Relaxed point defects in SrNb2Se4 (P212121)

Each is one defect in a periodic cell, named by the atoms that it adds and removes. Nearby atoms may have rearranged, and its site needn't be the most stable one. Unless it was free, the lattice is the bulk crystal's, which may come from another functional.

One interstitial Sr atom (Nb32Se64Sr17, charge +2), relaxed in r2SCAN:
113
Lattice="0 0 -14.1477 12.2747 0 -7.0739 0 -15.5415 0" pbc="T T T"
Nb 11.763 -3.867 -20.347
Sr 8.566 -15.522 -18.7
Se 10.735 -13.346 -18.622
Se 10.764 -5.513 -18.558
Nb 8.692 -3.891 -18.575
Se 10.737 -2.208 -18.596
Se 10.761 -10.038 -18.545
Sr 11.827 -15.505 -16.861
Se 7.676 -13.336 -16.788
Nb 9.74 -11.71 -16.792
Se 7.769 -10.03 -16.756
Sr 5.8 -7.807 -16.774
Sr 11.902 -7.797 -16.781
Se 7.754 -5.532 -16.783
Nb 5.659 -3.912 -16.773
Nb 11.799 -3.851 -16.8
Se 7.688 -2.232 -16.805
Se 10.72 -13.373 -15.011
Se 4.565 -13.328 -15.007
Nb 6.648 -11.681 -15.028
Se 10.767 -10.064 -15.015
Se 4.598 -10.028 -15.017
Se 4.597 -5.562 -15.03
Se 10.769 -5.497 -15.024
Nb 2.549 -3.895 -15.017
Nb 8.711 -3.868 -15.017
Se 4.557 -2.256 -15.035
Se 10.741 -2.182 -15.032
Sr 6.529 -0.047 -15.028
Se 7.658 -10.025 -13.274
Sr 3.425 -7.765 -13.265
Sr 9.618 -7.754 -13.26
Se 1.479 -5.523 -13.252
Se 7.644 -5.53 -13.277
Nb 5.634 -3.897 -13.278
Sr 11.821 -15.51 -13.187
Se 1.541 -13.356 -13.248
Se 7.656 -13.325 -13.246
Nb 3.582 -11.676 -13.241
Nb 9.715 -11.695 -13.245
Se 1.486 -10.06 -13.24
Nb 11.778 -3.835 -13.248
Se 1.548 -2.215 -13.247
Se 7.672 -2.222 -13.25
Sr 2.89 -15.531 -11.564
Se 4.717 -13.278 -11.475
Nb 0.529 -11.708 -11.465
Nb 6.692 -11.628 -11.472
Se 4.618 -9.995 -11.5
Se 10.758 -10.04 -11.489
Se 4.618 -5.565 -11.508
Se 10.762 -5.515 -11.496
Nb 2.582 -3.884 -11.501
Nb 8.691 -3.892 -11.496
Se 4.7 -2.289 -11.473
Sr 8.56 -15.523 -11.353
Se 10.734 -13.348 -11.424
Se 10.737 -2.209 -11.444
Se 1.624 -13.365 -9.71
Se 7.65 -13.276 -9.663
Nb 3.611 -11.659 -9.728
Nb 9.724 -11.665 -9.695
Se 1.577 -10.056 -9.706
Se 7.753 -9.981 -9.708
Sr 5.75 -7.809 -9.715
Sr 11.91 -7.807 -9.738
Se 7.736 -5.575 -9.737
Se 1.576 -5.52 -9.738
Nb 5.639 -3.949 -9.701
Nb 11.785 -3.884 -9.706
Se 7.657 -2.29 -9.683
Se 1.598 -2.212 -9.721
Nb 0.536 -11.724 -7.951
Nb 6.627 -11.607 -7.953
Se 4.572 -5.592 -7.953
Se 10.769 -5.559 -7.956
Se 4.556 -2.292 -7.963
Se 10.67 -2.257 -7.962
Sr 6.449 -0.035 -7.951
Se 4.574 -13.27 -7.934
Se 10.685 -13.317 -7.932
Se 4.568 -9.978 -7.937
Se 10.764 -10.013 -7.94
Nb 2.544 -3.905 -7.944
Nb 8.696 -3.943 -7.943
Se 1.607 -13.353 -6.169
Se 7.631 -13.264 -6.22
Nb 3.59 -11.647 -6.156
Nb 9.698 -11.647 -6.189
Se 1.479 -10.054 -6.174
Se 7.635 -9.975 -6.174
Sr 9.63 -7.748 -6.166
Se 7.623 -5.572 -6.173
Se 1.469 -5.517 -6.173
Nb 5.616 -3.931 -6.203
Se 7.643 -2.277 -6.224
Se 1.586 -2.201 -6.186
Sr 3.42 -7.755 -6.138
Se 4.718 -13.279 -4.416
Nb 0.527 -11.707 -4.401
Nb 6.691 -11.627 -4.394
Se 4.617 -9.994 -4.387
Se 4.622 -5.564 -4.398
Nb 2.583 -3.885 -4.422
Se 4.7 -2.287 -4.418
Sr 2.888 -15.531 -4.347
Se 1.586 -5.529 -2.656
Se 1.561 -2.227 -2.659
Se 1.556 -13.365 -2.635
Nb 3.603 -11.691 -2.644
Se 1.587 -10.061 -2.638
Nb 0.51 -11.702 -0.877
Sr 0.373 -0.053 -0.878

One interstitial Nb atom (Nb33Se64Sr16, charge +1), relaxed in r2SCAN:
113
Lattice="0 0 -14.1477 12.2747 0 -7.0739 0 -15.5415 0" pbc="T T T"
Nb 11.738 -3.936 -20.411
Se 10.714 -2.313 -18.76
Se 10.826 -13.282 -18.554
Nb 8.644 -3.917 -18.617
Sr 8.863 -15.521 -18.508
Se 10.757 -9.982 -18.54
Se 10.735 -5.505 -18.531
Se 7.672 -5.601 -16.877
Se 7.719 -13.316 -16.767
Nb 9.777 -11.667 -16.769
Se 7.765 -10.018 -16.752
Sr 5.747 -7.843 -16.77
Sr 11.91 -7.813 -16.783
Nb 5.588 -3.939 -16.791
Se 7.633 -2.336 -16.785
Nb 11.628 -3.728 -16.738
Se 10.713 -0.974 -16.115
Se 10.688 -5.557 -15.067
Sr 6.538 -0.012 -15.065
Se 4.57 -13.315 -14.997
Se 10.795 -13.271 -14.977
Nb 6.663 -11.673 -15.016
Se 4.619 -10.021 -14.997
Se 10.772 -9.996 -15
Se 4.56 -5.579 -15.029
Nb 8.567 -4.045 -14.961
Nb 2.519 -3.918 -15.019
Se 4.53 -2.266 -15.042
Nb 10.108 -2.061 -14.08
Se 1.503 -10.001 -13.255
Sr 9.588 -7.766 -13.283
Nb 5.573 -3.916 -13.265
Se 1.493 -2.238 -13.28
Se 1.524 -13.294 -13.249
Se 7.693 -13.316 -13.248
Nb 3.586 -11.655 -13.232
Nb 9.745 -11.647 -13.233
Se 7.648 -10.022 -13.25
Sr 3.457 -7.772 -13.246
Se 1.469 -5.56 -13.242
Se 7.529 -5.62 -13.174
Nb 11.703 -4.024 -13.215
Se 7.619 -2.196 -13.19
Sr 2.688 -15.491 -11.539
Se 4.685 -13.299 -11.471
Se 10.832 -13.285 -11.462
Nb 0.542 -11.617 -11.472
Nb 6.687 -11.648 -11.463
Se 4.645 -9.99 -11.498
Se 10.747 -9.98 -11.475
Se 4.547 -5.538 -11.466
Nb 2.525 -3.865 -11.506
Nb 8.641 -3.917 -11.466
Se 4.621 -2.246 -11.498
Se 10.706 -2.224 -11.485
Sr 8.79 -15.405 -11.389
Se 10.673 -5.617 -11.444
Se 1.596 -13.253 -9.735
Se 7.68 -13.291 -9.666
Nb 9.742 -11.65 -9.706
Nb 3.637 -11.633 -9.721
Se 1.64 -9.973 -9.709
Se 7.742 -10.001 -9.691
Sr 11.898 -7.851 -9.696
Sr 5.74 -7.817 -9.717
Se 7.66 -5.54 -9.703
Se 1.447 -5.417 -9.716
Nb 5.597 -3.881 -9.71
Nb 11.74 -3.935 -9.732
Se 1.522 -2.205 -9.744
Se 7.645 -2.23 -9.71
Se 10.687 -5.589 -7.984
Se 4.533 -5.531 -7.977
Se 10.663 -2.277 -8.002
Se 4.511 -2.221 -7.955
Sr 6.502 -15.54 -7.917
Sr 0.815 -15.41 -7.89
Se 4.561 -13.279 -7.92
Se 10.696 -13.287 -7.92
Nb 0.562 -11.618 -7.937
Nb 6.655 -11.645 -7.925
Se 4.626 -9.985 -7.927
Se 10.734 -9.993 -7.916
Nb 2.497 -3.86 -7.939
Nb 8.641 -3.907 -7.95
Se 7.683 -13.306 -6.153
Se 7.638 -10.001 -6.154
Sr 3.498 -7.771 -6.17
Se 1.505 -5.573 -6.217
Se 7.556 -5.557 -6.217
Nb 5.569 -3.886 -6.204
Se 1.425 -2.254 -6.15
Se 7.621 -2.23 -6.186
Se 1.577 -13.233 -6.1
Nb 3.609 -11.618 -6.143
Nb 9.72 -11.639 -6.148
Se 1.514 -9.973 -6.146
Sr 9.576 -7.741 -6.13
Se 4.688 -13.298 -4.402
Nb 0.541 -11.607 -4.357
Nb 6.69 -11.645 -4.376
Se 4.64 -9.993 -4.383
Se 4.576 -5.561 -4.425
Nb 2.526 -3.906 -4.426
Se 4.613 -2.267 -4.403
Sr 2.707 -15.51 -4.345
Se 1.552 -5.556 -2.656
Se 1.55 -13.306 -2.614
Nb 3.616 -11.669 -2.631
Se 1.634 -9.996 -2.597
Se 1.507 -2.26 -2.647
Nb 0.511 -11.647 -0.87
Sr 0.347 -0.009 -0.87

One interstitial Nb atom (Nb33Se64Sr16, charge +3), relaxed in r2SCAN:
113
Lattice="0 0 -14.1477 12.2747 0 -7.0739 0 -15.5415 0" pbc="T T T"
Nb 11.734 -3.908 -20.364
Se 10.796 -13.308 -18.606
Nb 8.705 -3.891 -18.573
Se 10.781 -2.253 -18.612
Sr 8.856 -15.513 -18.534
Se 10.706 -10.021 -18.516
Se 10.756 -5.539 -18.549
Se 7.644 -13.353 -16.797
Nb 9.734 -11.77 -16.777
Se 7.755 -10.064 -16.761
Sr 5.783 -7.83 -16.839
Sr 11.904 -7.818 -16.765
Se 7.729 -5.515 -16.783
Nb 5.627 -3.894 -16.799
Nb 11.772 -3.839 -16.799
Se 7.66 -2.23 -16.831
Se 4.52 -2.264 -15.051
Se 10.712 -2.06 -15.099
Sr 6.475 -0.032 -15.066
Se 10.754 -13.546 -14.971
Se 4.511 -13.318 -15.017
Nb 6.615 -11.698 -15.043
Se 10.745 -10.131 -15.016
Se 4.586 -10.017 -15.036
Se 4.611 -5.568 -15.05
Se 10.745 -5.463 -15.025
Nb 2.536 -3.935 -15.038
Nb 8.703 -3.826 -15.033
Nb 11.608 -0.314 -13.421
Se 1.474 -13.273 -13.303
Se 7.607 -13.346 -13.271
Nb 9.713 -11.773 -13.264
Nb 3.544 -11.649 -13.256
Se 7.641 -10.079 -13.273
Se 1.458 -9.991 -13.265
Sr 3.455 -7.767 -13.267
Sr 9.565 -7.79 -13.297
Se 1.466 -5.554 -13.262
Se 7.649 -5.481 -13.279
Nb 5.607 -3.877 -13.282
Nb 11.726 -3.736 -13.303
Se 1.5 -2.269 -13.31
Se 7.635 -2.198 -13.281
Sr 2.677 -15.508 -11.768
Se 10.747 -5.459 -11.561
Sr 8.646 -15.494 -11.47
Se 10.82 -13.462 -11.528
Se 4.639 -13.316 -11.506
Nb 6.642 -11.673 -11.482
Nb 0.499 -11.645 -11.496
Se 10.715 -10.071 -11.526
Se 4.592 -10.012 -11.477
Se 4.611 -5.541 -11.499
Nb 2.562 -3.881 -11.519
Nb 8.7 -3.821 -11.529
Se 4.636 -2.237 -11.508
Se 10.802 -2.089 -11.486
Se 1.508 -13.358 -9.818
Nb 9.706 -11.708 -9.75
Sr 11.852 -7.818 -9.771
Se 7.711 -5.515 -9.777
Nb 11.776 -3.875 -9.752
Se 1.524 -2.189 -9.806
Se 7.645 -13.315 -9.699
Nb 3.568 -11.703 -9.736
Se 1.563 -10.069 -9.679
Se 7.72 -10.034 -9.727
Sr 5.747 -7.81 -9.678
Se 1.566 -5.483 -9.717
Nb 5.621 -3.883 -9.739
Se 7.66 -2.24 -9.721
Sr 2.463 -15.476 -8.032
Nb 0.499 -11.785 -7.958
Se 10.674 -10.003 -7.979
Se 10.716 -5.555 -7.999
Se 4.548 -5.499 -7.956
Nb 8.658 -3.91 -7.959
Nb 2.51 -3.798 -7.967
Se 10.657 -2.279 -7.973
Se 4.581 -2.206 -7.977
Se 4.596 -13.331 -7.943
Se 10.653 -13.288 -7.932
Nb 6.639 -11.658 -7.945
Se 4.551 -10.047 -7.933
Sr 6.646 -0.024 -7.91
Se 7.661 -13.299 -6.161
Nb 3.535 -11.721 -6.164
Nb 9.682 -11.64 -6.17
Se 1.452 -10.106 -6.2
Se 7.598 -9.996 -6.174
Sr 3.35 -7.759 -6.182
Sr 9.59 -7.753 -6.167
Se 7.594 -5.539 -6.184
Se 1.442 -5.409 -6.209
Nb 5.607 -3.862 -6.191
Se 7.681 -2.24 -6.174
Se 1.413 -13.471 -6.112
Se 1.481 -2.062 -6.138
Se 4.666 -13.313 -4.407
Nb 0.49 -11.705 -4.397
Nb 6.649 -11.653 -4.398
Se 4.57 -10.021 -4.438
Se 4.581 -5.522 -4.438
Nb 2.535 -3.836 -4.418
Se 4.648 -2.231 -4.412
Sr 2.736 -15.494 -4.139
Nb 3.565 -11.678 -2.658
Se 1.562 -10.021 -2.668
Se 1.557 -5.539 -2.699
Se 1.499 -13.303 -2.59
Se 1.528 -2.241 -2.608
Nb 0.456 -11.633 -0.896
Sr 0.273 -0.017 -0.881

One interstitial Nb atom (Nb33Se64Sr16, charge -1), relaxed in r2SCAN:
113
Lattice="0 0 -14.1477 12.2747 0 -7.0739 0 -15.5415 0" pbc="T T T"
Nb 11.73 -3.885 -20.367
Sr 8.807 -15.508 -18.595
Se 10.803 -13.308 -18.58
Se 10.748 -10.002 -18.598
Se 10.718 -5.536 -18.598
Nb 8.681 -3.87 -18.599
Se 10.772 -2.233 -18.592
Sr 11.928 -7.782 -16.89
Se 7.687 -13.31 -16.795
Nb 9.741 -11.65 -16.81
Se 7.751 -10 -16.827
Sr 5.759 -7.796 -16.789
Se 7.69 -5.524 -16.848
Nb 5.608 -3.879 -16.811
Nb 11.756 -3.893 -16.824
Se 7.659 -2.225 -16.814
Se 10.763 -9.919 -15.115
Se 4.573 -5.555 -15.066
Se 10.712 -5.577 -15.105
Nb 8.657 -3.918 -15.053
Se 10.663 -2.267 -15.054
Se 4.511 -2.242 -15.054
Se 4.589 -13.251 -15.034
Nb 6.672 -11.618 -15.036
Se 4.646 -9.957 -14.985
Nb 2.522 -3.923 -15.032
Sr 6.497 -0.007 -15.029
Se 10.722 -13.287 -14.939
Nb 9.613 -11.437 -13.359
Se 1.537 -13.291 -13.282
Se 7.726 -13.267 -13.259
Se 7.506 -9.867 -13.251
Sr 3.442 -7.734 -13.272
Sr 9.576 -7.716 -13.315
Se 7.549 -5.578 -13.322
Se 1.449 -5.544 -13.262
Nb 11.726 -3.951 -13.315
Nb 5.576 -3.895 -13.297
Se 7.632 -2.267 -13.287
Se 1.51 -2.227 -13.286
Nb 3.585 -11.63 -13.25
Se 1.494 -9.985 -13.225
Nb 11.254 -13.285 -12.265
Se 10.788 -9.903 -11.586
Sr 2.68 -15.507 -11.517
Se 4.685 -13.3 -11.509
Nb 0.533 -11.653 -11.484
Nb 6.683 -11.622 -11.495
Se 4.601 -9.997 -11.485
Se 4.587 -5.553 -11.506
Se 10.718 -5.616 -11.522
Nb 8.633 -3.985 -11.537
Nb 2.549 -3.883 -11.524
Se 10.682 -2.434 -11.547
Se 4.635 -2.246 -11.508
Sr 8.771 -0.09 -11.499
Se 11.629 -15.188 -10.825
Nb 9.836 -11.661 -9.915
Se 7.78 -13.328 -9.795
Sr 5.789 -7.84 -9.766
Se 1.574 -5.526 -9.755
Se 1.542 -13.323 -9.715
Nb 3.604 -11.676 -9.737
Se 1.617 -10.009 -9.741
Se 7.807 -10.025 -9.747
Sr 11.87 -7.816 -9.74
Se 7.686 -5.575 -9.719
Nb 11.741 -3.955 -9.741
Nb 5.609 -3.909 -9.734
Se 7.662 -2.289 -9.749
Se 1.531 -2.234 -9.744
Se 10.736 -13.241 -8.031
Nb 6.68 -11.679 -8.013
Nb 0.525 -11.621 -7.983
Se 4.644 -10.008 -7.982
Se 10.718 -10.003 -8.007
Se 4.591 -5.554 -7.986
Se 10.713 -5.578 -7.964
Nb 2.534 -3.906 -7.964
Nb 8.666 -3.92 -7.955
Se 10.674 -2.274 -8.005
Se 4.53 -2.24 -7.988
Sr 6.525 -0.013 -8.018
Se 4.566 -13.299 -7.942
Sr 0.371 -0.056 -7.944
Se 1.548 -9.902 -6.287
Se 1.518 -13.258 -6.192
Se 7.68 -13.321 -6.222
Nb 9.725 -11.653 -6.212
Nb 3.592 -11.598 -6.187
Se 7.642 -10.034 -6.232
Sr 9.564 -7.764 -6.213
Sr 3.519 -7.713 -6.212
Se 1.475 -5.567 -6.211
Se 7.587 -5.533 -6.187
Nb 5.588 -3.871 -6.213
Se 1.489 -2.26 -6.199
Se 7.645 -2.219 -6.217
Se 4.674 -9.944 -4.46
Sr 2.509 -15.516 -4.363
Se 4.634 -13.272 -4.416
Nb 6.675 -11.651 -4.433
Nb 0.676 -11.431 -4.406
Se 4.602 -5.533 -4.428
Nb 2.541 -3.904 -4.444
Se 4.598 -2.224 -4.434
Se 1.57 -5.568 -2.678
Se 1.661 -13.137 -2.628
Nb 3.673 -11.554 -2.647
Se 1.506 -2.299 -2.649
Se 1.699 -9.837 -2.521
Sr 0.352 -15.534 -0.928
Nb 0.537 -11.591 -0.884

One interstitial Nb atom (Nb33Se64Sr16, charge -3), relaxed in r2SCAN:
113
Lattice="0 0 -14.1477 12.2747 0 -7.0739 0 -15.5415 0" pbc="T T T"
Nb 11.72 -3.886 -20.379
Sr 8.798 -15.497 -18.59
Se 10.793 -13.332 -18.572
Se 10.744 -10.021 -18.576
Se 10.72 -5.548 -18.6
Nb 8.682 -3.878 -18.61
Se 10.765 -2.242 -18.591
Se 7.662 -13.322 -16.79
Nb 9.73 -11.678 -16.804
Se 7.755 -10.001 -16.804
Sr 11.894 -7.821 -16.842
Se 7.699 -5.532 -16.849
Nb 5.615 -3.895 -16.813
Nb 11.75 -3.908 -16.822
Se 7.662 -2.232 -16.819
Sr 5.769 -7.815 -16.734
Se 10.713 -9.964 -15.079
Se 4.566 -5.555 -15.056
Se 10.7 -5.593 -15.09
Nb 2.508 -3.928 -15.052
Se 4.502 -2.252 -15.072
Se 4.561 -13.271 -15.008
Nb 6.613 -11.619 -15.02
Nb 8.659 -3.918 -15.048
Se 10.682 -2.281 -15.046
Sr 6.471 -0.023 -15.03
Se 10.655 -13.293 -14.913
Se 4.638 -9.951 -14.931
Nb 9.39 -11.533 -13.401
Se 1.504 -13.317 -13.275
Se 7.555 -13.325 -13.268
Sr 3.392 -7.751 -13.276
Sr 9.555 -7.8 -13.298
Se 7.548 -5.587 -13.335
Se 1.44 -5.53 -13.272
Nb 11.727 -3.971 -13.305
Nb 5.581 -3.882 -13.302
Se 1.48 -2.207 -13.328
Se 7.653 -2.249 -13.275
Nb 3.553 -11.648 -13.221
Se 1.472 -10.006 -13.16
Se 7.422 -9.824 -13.247
Nb 11.33 -12.78 -12.152
Sr 8.966 -15.437 -11.562
Se 10.839 -10.103 -11.644
Sr 2.598 -15.503 -11.509
Se 11.858 -15.199 -11.547
Se 4.633 -13.313 -11.465
Nb 6.623 -11.618 -11.514
Se 4.541 -10.002 -11.459
Se 10.703 -5.652 -11.53
Se 4.569 -5.535 -11.525
Nb 8.622 -4.005 -11.546
Nb 2.524 -3.864 -11.533
Se 10.658 -2.465 -11.53
Se 4.612 -2.228 -11.52
Nb 0.52 -11.685 -11.435
Se 7.752 -13.314 -9.799
Nb 9.817 -11.665 -9.85
Se 7.791 -10.012 -9.761
Sr 11.842 -7.902 -9.816
Sr 5.78 -7.848 -9.811
Se 1.562 -5.543 -9.781
Nb 11.74 -3.979 -9.754
Nb 5.612 -3.897 -9.752
Se 7.679 -2.263 -9.79
Nb 3.569 -11.68 -9.695
Se 1.585 -10.018 -9.697
Se 7.672 -5.577 -9.729
Se 1.503 -2.228 -9.715
Se 1.518 -13.363 -9.647
Sr 6.527 -15.539 -8.068
Se 10.757 -13.258 -8.042
Nb 6.668 -11.661 -8.016
Nb 0.502 -11.639 -7.965
Se 4.653 -9.975 -7.991
Se 10.748 -9.986 -7.983
Se 4.605 -5.568 -8.011
Se 10.709 -5.593 -7.98
Nb 2.541 -3.935 -7.985
Nb 8.666 -3.917 -7.983
Se 10.677 -2.273 -8.027
Se 4.533 -2.25 -7.991
Se 4.571 -13.288 -7.905
Sr 0.324 -15.522 -7.666
Se 1.564 -9.873 -6.256
Se 7.681 -13.315 -6.229
Nb 9.744 -11.661 -6.208
Nb 3.651 -11.541 -6.169
Se 7.663 -10.034 -6.234
Sr 9.593 -7.786 -6.209
Sr 3.543 -7.73 -6.21
Se 1.479 -5.6 -6.228
Se 7.607 -5.542 -6.208
Nb 5.602 -3.892 -6.228
Se 1.523 -2.32 -6.208
Se 7.645 -2.22 -6.235
Se 1.614 -13.148 -6.127
Nb 2.556 -3.95 -4.456
Sr 2.628 -15.492 -4.433
Se 4.665 -13.233 -4.395
Nb 6.691 -11.634 -4.422
Se 4.705 -9.91 -4.42
Se 4.631 -5.562 -4.429
Se 4.612 -2.261 -4.446
Nb 0.911 -11.349 -4.175
Se 1.558 -5.601 -2.684
Se 1.516 -2.32 -2.704
Se 1.715 -13.182 -2.584
Nb 3.697 -11.535 -2.588
Se 1.806 -9.695 -2.368
Sr 0.332 -15.512 -1.192
Nb 0.59 -11.578 -0.873

One interstitial Nb atom (Nb33Se64Sr16, charge +2, atomic moments summing to 2.4 μB), loosely relaxed in r2SCAN:
113
Lattice="0 0 -14.1477 12.2747 0 -7.0739 0 -15.5415 0" pbc="T T T"
Nb 11.725 -3.909 -20.363
Se 10.808 -13.305 -18.601
Se 10.746 -5.548 -18.552
Nb 8.696 -3.898 -18.575
Se 10.777 -2.262 -18.599
Sr 8.868 -15.521 -18.524
Se 10.723 -10.014 -18.527
Se 7.665 -13.347 -16.796
Nb 9.748 -11.75 -16.78
Se 7.763 -10.052 -16.765
Sr 5.785 -7.818 -16.825
Sr 11.906 -7.81 -16.774
Se 7.712 -5.52 -16.789
Nb 5.612 -3.891 -16.798
Nb 11.774 -3.856 -16.798
Se 7.663 -2.242 -16.819
Se 4.585 -5.566 -15.056
Se 10.694 -2.138 -15.083
Sr 6.488 -0.042 -15.072
Se 10.79 -13.494 -14.987
Se 4.531 -13.317 -15.022
Nb 6.63 -11.691 -15.045
Se 10.758 -10.104 -15.019
Se 4.598 -10.014 -15.035
Se 10.734 -5.495 -15.029
Nb 2.521 -3.925 -15.039
Nb 8.683 -3.856 -15.015
Se 4.51 -2.258 -15.044
Nb 11.405 -0.255 -13.351
Se 1.488 -13.277 -13.304
Se 7.631 -13.342 -13.284
Nb 9.729 -11.757 -13.274
Nb 3.559 -11.652 -13.26
Se 7.654 -10.071 -13.275
Se 1.473 -9.993 -13.274
Sr 3.453 -7.758 -13.268
Sr 9.57 -7.777 -13.287
Se 1.456 -5.556 -13.268
Se 7.613 -5.518 -13.276
Nb 5.589 -3.887 -13.282
Nb 11.707 -3.786 -13.291
Se 1.488 -2.263 -13.304
Se 7.616 -2.215 -13.274
Sr 2.672 -15.517 -11.76
Se 10.82 -13.462 -11.532
Se 4.652 -13.321 -11.509
Nb 6.658 -11.675 -11.488
Nb 0.514 -11.64 -11.501
Se 10.731 -10.067 -11.526
Se 4.611 -10.011 -11.491
Se 4.59 -5.547 -11.496
Se 10.727 -5.487 -11.535
Nb 2.547 -3.883 -11.519
Nb 8.666 -3.859 -11.53
Se 4.626 -2.242 -11.504
Se 10.729 -2.145 -11.496
Sr 8.574 -15.5 -11.45
Se 1.526 -13.342 -9.811
Nb 9.719 -11.706 -9.753
Sr 11.865 -7.813 -9.766
Se 7.693 -5.528 -9.758
Se 1.516 -2.19 -9.794
Se 7.655 -13.312 -9.691
Nb 3.587 -11.692 -9.744
Se 1.587 -10.047 -9.699
Se 7.733 -10.03 -9.732
Sr 5.746 -7.808 -9.694
Se 1.563 -5.498 -9.721
Nb 5.605 -3.893 -9.732
Nb 11.75 -3.867 -9.735
Se 7.644 -2.257 -9.716
Sr 2.467 -15.473 -8.026
Nb 0.526 -11.747 -7.964
Se 10.69 -10.003 -7.981
Se 10.707 -5.559 -7.996
Se 4.544 -5.513 -7.956
Nb 2.508 -3.821 -7.964
Se 10.64 -2.265 -7.96
Se 4.568 -2.207 -7.974
Se 4.606 -13.319 -7.945
Se 10.668 -13.292 -7.938
Nb 6.653 -11.653 -7.947
Se 4.577 -10.028 -7.944
Nb 8.65 -3.914 -7.949
Sr 6.643 -0.032 -7.896
Se 7.676 -13.3 -6.16
Nb 3.569 -11.685 -6.164
Nb 9.699 -11.641 -6.174
Se 1.475 -10.072 -6.194
Se 7.618 -9.997 -6.174
Sr 3.377 -7.748 -6.182
Sr 9.592 -7.746 -6.173
Se 7.583 -5.546 -6.18
Se 1.442 -5.435 -6.204
Nb 5.595 -3.867 -6.189
Se 7.67 -2.243 -6.165
Se 1.485 -2.095 -6.177
Se 1.516 -13.382 -6.134
Se 4.674 -13.311 -4.41
Nb 0.508 -11.698 -4.404
Nb 6.664 -11.65 -4.399
Se 4.596 -10.005 -4.426
Se 4.568 -5.523 -4.431
Nb 2.535 -3.834 -4.435
Se 4.64 -2.22 -4.415
Sr 2.706 -15.495 -4.193
Nb 3.582 -11.674 -2.66
Se 1.575 -10.02 -2.668
Se 1.541 -5.523 -2.703
Se 1.515 -13.306 -2.598
Se 1.515 -2.233 -2.624
Nb 0.468 -11.637 -0.9
Sr 0.288 -0.027 -0.882

One interstitial Nb atom (Nb33Se64Sr16, charge -2, atomic moments summing to 0.8 μB), loosely relaxed in r2SCAN:
113
Lattice="0 0 -14.1477 12.2747 0 -7.0739 0 -15.5415 0" pbc="T T T"
Nb 11.72 -3.886 -20.378
Sr 8.799 -15.511 -18.591
Se 10.791 -13.334 -18.568
Se 10.746 -10.026 -18.574
Se 10.723 -5.547 -18.599
Nb 8.685 -3.879 -18.608
Se 10.768 -2.244 -18.59
Se 7.669 -13.322 -16.786
Nb 9.735 -11.679 -16.798
Se 7.758 -10.006 -16.8
Sr 11.901 -7.807 -16.843
Se 7.702 -5.53 -16.846
Nb 5.618 -3.893 -16.808
Nb 11.751 -3.908 -16.82
Se 7.667 -2.234 -16.817
Sr 5.778 -7.803 -16.734
Se 10.721 -9.953 -15.077
Se 4.566 -5.553 -15.055
Se 10.702 -5.593 -15.089
Nb 2.509 -3.925 -15.05
Se 4.501 -2.248 -15.071
Se 4.565 -13.271 -15.018
Nb 6.617 -11.619 -15.026
Nb 8.66 -3.919 -15.045
Se 10.681 -2.284 -15.044
Sr 6.477 -0.035 -15.032
Se 10.677 -13.286 -14.899
Se 4.634 -9.951 -14.937
Nb 9.41 -11.528 -13.404
Se 1.505 -13.325 -13.282
Se 7.565 -13.321 -13.262
Sr 9.555 -7.781 -13.295
Sr 3.391 -7.743 -13.274
Se 7.544 -5.587 -13.332
Se 1.439 -5.529 -13.271
Nb 11.731 -3.972 -13.304
Nb 5.58 -3.879 -13.302
Se 7.653 -2.25 -13.274
Se 1.478 -2.205 -13.328
Nb 3.556 -11.654 -13.233
Se 1.471 -10.02 -13.179
Se 7.429 -9.834 -13.244
Nb 11.302 -12.784 -12.083
Se 11.849 -15.206 -11.565
Se 10.834 -10.099 -11.628
Sr 2.596 -15.513 -11.503
Sr 8.948 -15.48 -11.537
Se 4.631 -13.312 -11.47
Nb 6.625 -11.622 -11.496
Se 4.542 -10.007 -11.467
Se 10.705 -5.65 -11.528
Se 4.566 -5.53 -11.527
Nb 8.621 -4.005 -11.544
Nb 2.523 -3.861 -11.533
Se 10.661 -2.471 -11.526
Se 4.613 -2.226 -11.52
Nb 0.517 -11.689 -11.447
Se 7.734 -13.322 -9.79
Nb 9.77 -11.655 -9.829
Se 7.771 -9.999 -9.756
Sr 11.84 -7.878 -9.804
Sr 5.76 -7.826 -9.816
Se 1.565 -5.539 -9.781
Nb 5.612 -3.895 -9.753
Se 7.677 -2.266 -9.785
Nb 3.573 -11.679 -9.701
Se 1.583 -10.025 -9.713
Se 7.672 -5.578 -9.728
Nb 11.743 -3.98 -9.749
Se 1.502 -2.228 -9.712
Se 1.517 -13.354 -9.646
Sr 6.519 -0.014 -8.05
Se 10.733 -13.267 -8.04
Nb 6.673 -11.661 -8.009
Nb 0.509 -11.628 -7.951
Se 4.66 -9.974 -7.998
Se 10.741 -9.995 -7.981
Se 4.606 -5.561 -8.013
Se 10.709 -5.594 -7.977
Nb 2.54 -3.935 -7.983
Nb 8.665 -3.919 -7.98
Se 4.529 -2.25 -7.991
Se 10.675 -2.275 -8.025
Se 4.575 -13.284 -7.911
Sr 0.32 -15.536 -7.671
Se 1.584 -9.835 -6.305
Se 7.677 -13.318 -6.221
Nb 9.736 -11.666 -6.205
Nb 3.653 -11.538 -6.181
Se 7.663 -10.032 -6.227
Sr 9.589 -7.774 -6.201
Sr 3.573 -7.706 -6.208
Se 1.483 -5.602 -6.226
Se 7.604 -5.542 -6.206
Nb 5.602 -3.891 -6.227
Se 1.525 -2.321 -6.206
Se 7.648 -2.225 -6.233
Se 1.623 -13.152 -6.142
Nb 2.559 -3.949 -4.455
Sr 2.632 -15.51 -4.436
Se 4.665 -13.232 -4.402
Nb 6.695 -11.636 -4.42
Se 4.71 -9.91 -4.42
Se 4.636 -5.556 -4.423
Se 4.617 -2.26 -4.444
Nb 0.96 -11.325 -4.27
Se 1.563 -5.6 -2.682
Se 1.518 -2.319 -2.703
Se 1.707 -13.166 -2.613
Nb 3.7 -11.537 -2.599
Se 1.777 -9.732 -2.384
Sr 0.327 -15.522 -1.189
Nb 0.558 -11.601 -0.875
